Relaxed surfaces of MgZnCl4 (P2/m)

Miller indices refer to the conventional cell with roughly a = 6.3 Å, b = 3.6 Å, c = 6.0 Å, beta = 90.2°. A slab's termination, or an adsorbate's site, needn't be the most stable one. Unless it was free, the lattice is the bulk crystal's, which may come from another functional.

A (001) slab (12 Cl, 3 Mg and 3 Zn atoms), relaxed in r2SCAN:
18
Lattice="3.5966 0 0 0 6.2276 0 0 0 29.2468" pbc="T T F"
Cl 0 2.098 7.169
Cl 1.798 5.165 7.16
Zn 1.798 3.11 8.532
Mg 0 6.223 8.532
Cl 1.798 1.055 9.901
Cl 0 4.121 9.891
Cl 0 2.093 13.262
Cl 1.798 5.16 13.253
Zn 1.798 3.105 14.623
Mg 0 6.219 14.623
Cl 1.798 1.05 15.994
Cl 0 4.117 15.984
Cl 1.798 5.156 19.346
Cl 0 2.089 19.356
Zn 1.798 3.101 20.715
Mg 0 6.215 20.715
Cl 1.798 1.046 22.087
Cl 0 4.113 22.078

A (113) slab (28 Cl, 7 Mg and 7 Zn atoms), relaxed in r2SCAN:
42
Lattice="7.1915 0 0 1.7917 11.1527 0 0 0 27.9569" pbc="T T F"
Cl 5.813 10.172 7.067
Cl 2.179 9.812 7.5
Zn 4.033 10.713 8.384
Cl 1.849 1.833 8.766
Cl 5.489 1.878 8.832
Mg 7.451 10.598 8.784
Cl 5.372 10.507 10.353
Mg 3.63 1.896 10.523
Cl 7.193 4.326 10.569
Cl 3.63 4.406 10.555
Zn 7.19 1.837 10.663
Cl 8.892 10.661 10.727
Cl 1.831 1.995 12.254
Cl 5.365 2.055 12.315
Mg 1.816 4.504 12.267
Zn 5.399 4.503 12.277
Cl 1.817 7.004 12.265
Cl 5.383 6.968 12.256
Cl 7.188 4.61 13.976
Cl 3.614 4.654 13.995
Zn 3.596 7.108 13.978
Mg 7.192 7.108 13.978
Cl 3.578 9.562 13.962
Cl 7.196 9.606 13.981
Cl 7.228 1.009 15.642
Cl 3.569 1.069 15.703
Cl 1.81 7.248 15.701
Cl 5.376 7.212 15.692
Zn 1.793 9.713 15.68
Mg 5.377 9.713 15.69
Cl 5.491 3.555 17.23
Zn 5.402 1.226 17.293
Mg 1.77 1.168 17.434
Cl 3.563 9.81 17.402
Cl 7.191 9.89 17.388
Cl 1.82 3.709 17.604
Cl 7.103 1.186 19.125
Cl 3.551 1.23 19.191
Mg 6.933 3.618 19.173
Zn 3.159 3.504 19.573
Cl 5.013 4.405 20.457
Cl 1.38 4.044 20.89

A (102) slab (20 Cl, 5 Mg and 5 Zn atoms), relaxed in r2SCAN with the first 10 atoms held:
30
Lattice="3.5966 0 0 0 13.8616 0 0 0 28.181" pbc="T T F"
Zn 1.798 8.145 12.032
Cl 1.798 3.795 12.634
Cl 0 9.652 12.809
Mg 0 5.348 13.4
Cl 0 1.044 13.991
Cl 1.798 6.902 14.166
Zn 1.798 2.551 14.769
Cl 1.798 12.063 15.372
Cl 0 4.058 15.547
Mg 0 13.616 16.138
Cl 1.798 1.218 7.259
Mg 0 2.773 8.202
Cl 1.798 4.323 8.402
Cl 0 12.281 8.538
Zn 1.798 13.765 9.336
Cl 1.798 9.403 9.893
Cl 0 1.392 10.21
Mg 0 10.944 10.669
Cl 0 6.643 11.254
Cl 1.798 12.491 11.449
Cl 0 9.317 16.719
Cl 1.798 1.308 16.902
Zn 1.798 10.817 17.504
Cl 1.798 6.477 17.963
Cl 0 12.319 18.287
Mg 0 8.007 18.86
Cl 1.798 9.544 19.628
Cl 0 3.657 19.731
Zn 1.798 5.134 19.912
Cl 0 6.645 20.928
